Relaxed point defects in Tl2SnAs2O6 (P-3m1)

Each is one defect in a periodic cell, named by the atoms that it adds and removes. Nearby atoms may have rearranged, and its site needn't be the most stable one. Unless it was free, the lattice is the bulk crystal's, which may come from another functional.

F in place of one O atom (As12FO35Sn6Tl12, charge +1), relaxed in r2SCAN+rVV10:
66
Lattice="8.3495 4.8206 0 0 9.6412 0 0 0 13.6012" pbc="T T T"
Sn 2.781 4.833 0.002
Sn 5.569 9.654 0.006
As 2.773 1.632 0.446
As 0.014 6.442 0.41
As 5.566 6.43 0.421
O 8.33 12.822 1.247
O 1.421 0.845 1.273
O 2.773 3.185 1.282
O 1.355 5.67 1.261
O 4.22 5.657 1.261
O 6.935 5.684 1.26
O 5.553 8.007 1.273
O 4.142 10.474 1.299
O 6.991 10.492 1.265
Tl 8.213 7.939 2.583
Tl 3.092 8.262 2.59
Tl 5.711 12.524 2.575
Tl 0.375 6.587 4.047
Tl 5.356 6.024 4.073
Tl 2.78 1.758 4.182
O 0.018 1.655 5.515
O 1.347 3.982 5.535
O 4.189 3.962 5.536
O 2.803 6.463 5.531
O 1.437 8.799 5.512
F 6.972 8.81 5.469
O 6.898 13.616 5.505
O 4.16 8.824 5.593
O 5.548 11.248 5.589
As 0.082 3.152 6.394
As 2.788 8.03 6.385
As 5.565 12.831 6.384
Sn 2.797 4.831 6.834
Sn 8.337 14.42 6.765
Sn 5.466 9.684 6.932
As 5.579 6.436 7.197
As 8.336 11.208 7.188
As 2.768 1.602 7.288
O 6.933 5.641 8.038
O 5.628 7.985 8.049
O 7.019 10.395 8.043
O 8.328 12.778 8.04
O 1.375 0.825 8.07
O 2.71 3.18 8.092
O 4.247 5.639 8.07
O 1.353 5.657 8.057
O 4.083 10.487 8.2
Tl 5.637 3.609 9.491
Tl 2.351 7.968 9.498
Tl 0.15 2.913 9.592
Tl 5.37 6.777 10.981
Tl 8.028 11.04 10.962
Tl 3.087 11.176 11.004
O 0.005 1.668 12.313
O 1.344 4.018 12.325
O 4.2 3.997 12.323
O 6.912 4.008 12.318
O 2.807 6.492 12.332
O 1.427 8.829 12.32
O 4.137 8.842 12.329
O 6.984 8.83 12.307
O 5.56 11.298 12.321
As 0.006 3.22 13.153
As 5.564 3.244 13.158
As 2.764 8.049 13.166
Sn 8.348 4.834 13.582

F in place of one O atom (As12FO35Sn6Tl12, charge -1), loosely relaxed in r2SCAN+rVV10:
66
Lattice="8.3495 4.8206 0 0 9.6412 0 0 0 13.6012" pbc="T T T"
As 0.059 6.359 0.428
As 5.649 6.399 0.425
As 2.878 11.184 0.401
O 2.878 3.114 1.248
O 1.517 10.391 1.241
O 1.431 5.598 1.273
O 4.289 5.594 1.26
O 7.001 5.595 1.264
O 0.068 7.943 1.256
O 5.648 7.945 1.26
O 4.215 10.412 1.251
O 7.068 10.407 1.26
Tl 0.389 2.955 2.649
Tl 5.497 3.527 2.601
Tl 2.448 7.978 2.604
Tl 5.202 6.625 4.238
Tl 3.209 11.019 4.173
Tl 8.017 11.426 4.244
F 7.222 8.674 4.744
O 3.929 8.785 5.197
O 5.504 11.493 5.187
O 1.312 4.024 5.577
O 6.852 4.124 5.556
O 4.143 4.151 5.554
O 2.659 6.472 5.56
O 8.343 6.497 5.58
O 1.253 8.782 5.559
As 8.215 8.114 6.199
As 5.489 3.234 6.253
As 2.729 8.098 6.261
Sn 2.709 4.872 6.861
Sn 8.27 4.862 6.86
Sn 5.563 9.646 7.073
As 2.737 1.636 7.29
As 5.488 6.548 7.447
As 8.212 11.259 7.451
O 1.362 0.869 8.092
O 2.688 3.21 8.091
O 4.145 5.639 8.149
O 1.316 5.711 8.142
O 6.859 5.673 8.139
O 8.302 12.879 8.155
O 4.034 10.536 8.273
O 5.46 7.925 8.573
O 7.01 10.587 8.576
Tl 2.871 8.234 9.405
Tl 5.489 12.69 9.402
Tl 7.954 8.234 9.561
Tl 2.537 1.787 10.912
Tl 5.388 6.14 10.945
Tl 0.196 6.662 10.95
O 0.087 1.604 12.316
O 1.429 3.94 12.322
O 4.271 3.937 12.315
O 2.871 6.42 12.315
O 1.504 8.772 12.311
O 4.217 8.759 12.317
O 7.069 8.764 12.299
O 5.644 11.236 12.314
O 6.998 13.572 12.304
As 5.64 12.788 13.147
As 0.058 3.171 13.16
As 2.87 7.992 13.154
Sn 2.849 4.777 13.595
Sn 0.064 9.592 13.576
Sn 5.645 9.587 13.59

F in place of one O atom (As12FO35Sn6Tl12, atomic moments summing to 0.8 μB), loosely relaxed in r2SCAN+rVV10:
66
Lattice="8.3495 4.8206 0 0 9.6412 0 0 0 13.6012" pbc="T T T"
Sn 2.851 4.772 0.008
As 0.072 6.361 0.447
As 5.65 6.384 0.441
As 2.881 11.182 0.408
O 1.526 10.387 1.25
O 2.885 3.108 1.258
O 1.441 5.601 1.293
O 4.301 5.57 1.279
O 6.997 5.578 1.281
O 0.097 7.942 1.275
O 5.645 7.936 1.266
O 4.217 10.408 1.259
O 7.07 10.415 1.268
Tl 0.342 2.982 2.615
Tl 5.507 3.417 2.561
Tl 2.546 8.024 2.566
Tl 5.246 6.527 4.193
Tl 3.133 11.066 4.224
Tl 8.122 11.441 4.204
F 7.185 8.699 4.717
O 1.294 4.039 5.549
O 5.486 11.356 5.548
O 4.134 4.073 5.554
O 6.849 4.056 5.559
O 2.71 6.505 5.563
O 8.318 6.507 5.55
O 1.319 8.832 5.554
O 4.039 8.863 5.552
As 8.195 8.126 6.168
As 5.485 3.287 6.385
As 2.681 8.072 6.388
Sn 2.699 4.869 6.845
Sn 8.268 4.872 6.837
Sn 5.491 9.687 6.977
As 2.686 1.666 7.251
As 5.485 6.517 7.345
As 8.236 11.278 7.35
O 1.346 0.881 8.086
O 2.668 3.217 8.088
O 1.278 5.685 8.113
O 4.145 5.654 8.106
O 6.86 5.711 8.107
O 8.293 12.873 8.108
O 4.034 10.538 8.154
O 5.422 7.998 8.346
O 6.923 10.586 8.346
Tl 5.514 12.721 9.447
Tl 2.846 8.231 9.453
Tl 7.992 8.204 9.483
Tl 2.571 1.787 10.948
Tl 5.423 6.222 10.981
Tl 0.157 6.588 10.986
O 0.085 1.602 12.32
O 1.43 3.94 12.327
O 4.281 3.952 12.325
O 2.871 6.416 12.332
O 1.494 8.754 12.321
O 4.216 8.756 12.327
O 7.066 8.766 12.3
O 5.642 11.236 12.323
O 7.001 13.571 12.321
As 5.64 12.789 13.149
As 0.055 3.171 13.156
As 2.867 7.99 13.155
Sn 0.068 9.592 13.59
Sn 5.648 9.585 13.598
